Relaxed structures: Im-3m Cs(111) on Fm-3m Cu(111)

1 cell of Cs(111) on 12 of Cu(111), with [1-10] along [1-21]; the film is strained by +0.4% and +0.4% in the plane and −0.1% along its normal. The learned potential PET-MAD placed the film on the substrate, for up to three pairs of terminations. DFT then relaxed up to 6 Å on each side of the interface, with the rest of the substrate held and the rest of the film rigid, and the same atoms of each slab alone.

The interface (Cs7Cu72), relaxed in r2SCAN+rVV10:
79
Lattice="0 8.7432 0 -7.5718 -4.3716 0 0 0 38.4" pbc="T T F"
Cu -5.047 -1.462 7.566
Cu -6.309 0.724 7.566
Cu -3.785 0.724 7.566
Cu -1.261 0.724 7.566
Cu -5.047 2.909 7.566
Cu -2.523 2.909 7.566
Cu 0.001 2.909 7.566
Cu -6.309 5.095 7.566
Cu -3.785 5.095 7.566
Cu -1.261 5.095 7.566
Cu -2.523 7.281 7.566
Cu 0.001 7.281 7.566
Cu -6.31 -0.734 9.594
Cu -3.786 -0.734 9.594
Cu -5.048 1.452 9.594
Cu -2.524 1.452 9.594
Cu 0 1.452 9.594
Cu -6.31 3.638 9.594
Cu -3.786 3.638 9.594
Cu -1.262 3.638 9.594
Cu -5.048 5.823 9.594
Cu -2.524 5.823 9.594
Cu 0 5.823 9.594
Cu -1.262 8.009 9.594
Cu -7.567 -4.369 11.626
Cu -6.305 -2.184 11.626
Cu -3.781 -2.184 11.626
Cu -7.567 0.002 11.626
Cu -5.043 0.002 11.626
Cu -2.519 0.002 11.626
Cu -6.305 2.188 11.626
Cu -3.781 2.188 11.626
Cu -1.257 2.188 11.626
Cu -5.043 4.374 11.626
Cu -2.519 4.374 11.626
Cu -1.257 6.559 11.626
Cu -7.564 -1.457 13.674
Cu -5.037 -1.458 13.676
Cu -6.3 0.73 13.672
Cu -3.777 0.728 13.678
Cu -1.254 0.731 13.673
Cu -7.564 2.915 13.675
Cu -5.043 2.914 13.676
Cu -2.515 2.915 13.676
Cu -6.302 5.099 13.676
Cu -3.778 5.1 13.671
Cu -1.253 5.1 13.673
Cu -2.518 7.286 13.675
Cu -7.568 -2.911 15.724
Cu -6.302 -0.721 15.709
Cu -3.778 -0.727 15.736
Cu -1.261 -0.718 15.708
Cu -7.558 1.456 15.716
Cu -5.043 1.458 15.728
Cu -2.514 1.457 15.725
Cu -6.303 3.644 15.733
Cu -3.783 3.646 15.711
Cu -1.252 3.645 15.729
Cu -5.036 5.825 15.72
Cu -2.52 5.829 15.718
Cu -6.278 -2.178 17.723
Cu -3.757 2.188 17.734
Cu -1.23 6.566 17.709
Cu -7.544 -0.009 17.786
Cu -5.029 -0.012 17.772
Cu -2.498 -0.008 17.801
Cu -6.292 2.181 17.799
Cu -1.244 2.182 17.797
Cu -7.555 4.358 17.762
Cu -5.021 4.363 17.794
Cu -2.508 4.355 17.755
Cu -3.767 6.551 17.791
Cs -1.699 5.725 20.723
Cs -6.805 -3.021 20.801
Cs -4.306 1.377 20.856
Cs -2.673 6.303 25.117
Cs -0.146 1.938 27.028
Cs -5.197 1.936 28.688
Cs -2.664 6.32 30.328

The strained slab of Im-3m Cs(111) alone (Cs7), relaxed in r2SCAN+rVV10:
7
Lattice="0 8.7432 0 -7.5718 -4.3716 0 0 0 24" pbc="T T F"
Cs -2.329 6.16 6.831
Cs -7.379 -2.621 8.428
Cs -4.863 1.756 10.159
Cs -2.338 6.093 11.958
Cs -7.383 -2.643 13.869
Cs -4.862 1.726 15.529
Cs -2.329 6.111 17.169
